Relaxed crystal structures

Ag2NiCl4 (Cmmm), relaxed in r2SCAN+U:
{"group": "Cmmm", "cell": {"a": 8.221, "b": 10.876, "c": 3.601}, "sites": [["Ag", "4e", 0.25, 0.25, 0], ["Ni", "2c", 0.5, 0, 0.5], ["Cl", "4g", 0.2979, 0, 0], ["Cl", "4j", 0, 0.2764, 0.5]]}

Rb3NiCl5 (P63/mcm), relaxed in r2SCAN+U:
{"group": "P6_3/mcm", "cell": {"a": 9.237, "c": 6.755}, "sites": [["Rb", "6g", 0.5858, 0, 0.25], ["Ni", "2b", 0, 0, 0], ["Cl", "6g", 0.1991, 0, 0.25], ["Cl", "4d", "1/3", "2/3", 0]]}

Cs7Ni2Cl11 (C2/m), relaxed in r2SCAN+U:
{"group": "C2/m", "cell": {"a": 20.671, "b": 5.784, "c": 11.864, "beta": 111.92}, "sites": [["Cs", "4i", 0.0344, 0, 0.8548], ["Cs", "4i", 0.3497, 0, 0.7443], ["Cs", "4i", 0.3369, 0, 0.3843], ["Cs", "2c", 0, 0, 0.5], ["Ni", "4e", 0.25, 0.25, 0], ["Cl", "4i", 0.3458, 0, 0.0679], ["Cl", "4i", 0.1984, 0, 0.821], ["Cl", "4i", 0.194, 0, 0.1035], ["Cl", "4i", 0.1638, 0, 0.4441], ["Cl", "4i", 0.5059, 0, 0.3452], ["Cl", "2b", 0, 0.5, 0]]}

Cs5Ni2Cl9 (C2/m), relaxed in r2SCAN+U:
{"group": "C2/m", "cell": {"a": 17.156, "b": 5.748, "c": 14.517, "beta": 132.38}, "sites": [["Cs", "4i", 0.1779, 0, 0.6631], ["Cs", "4i", 0.5702, 0, 0.3355], ["Cs", "2a", 0, 0, 0], ["Ni", "4e", 0.25, 0.25, 0], ["Cl", "4i", 0.281, 0, 0.1518], ["Cl", "4i", 0.3658, 0, 0.999], ["Cl", "4i", 0.1055, 0, 0.8426], ["Cl", "4i", 0.1914, 0, 0.3408], ["Cl", "2d", 0, 0.5, 0.5]]}

Rb3NiCl5 (C2/m), relaxed in r2SCAN+U:
{"group": "C2/m", "cell": {"a": 20.512, "b": 5.559, "c": 10.867, "beta": 117}, "sites": [["Rb", "4i", 0.1137, 0, 0.164], ["Rb", "4i", 0.4686, 0, 0.2737], ["Rb", "4i", 0.1799, 0, 0.5929], ["Ni", "4e", 0.25, 0.25, 0], ["Cl", "4i", 0.3147, 0, 0.9188], ["Cl", "4i", 0.2885, 0, 0.2037], ["Cl", "4i", 0.1424, 0, 0.8823], ["Cl", "4i", 0.3494, 0, 0.6027], ["Cl", "2b", 0, 0.5, 0], ["Cl", "2c", 0, 0, 0.5]]}
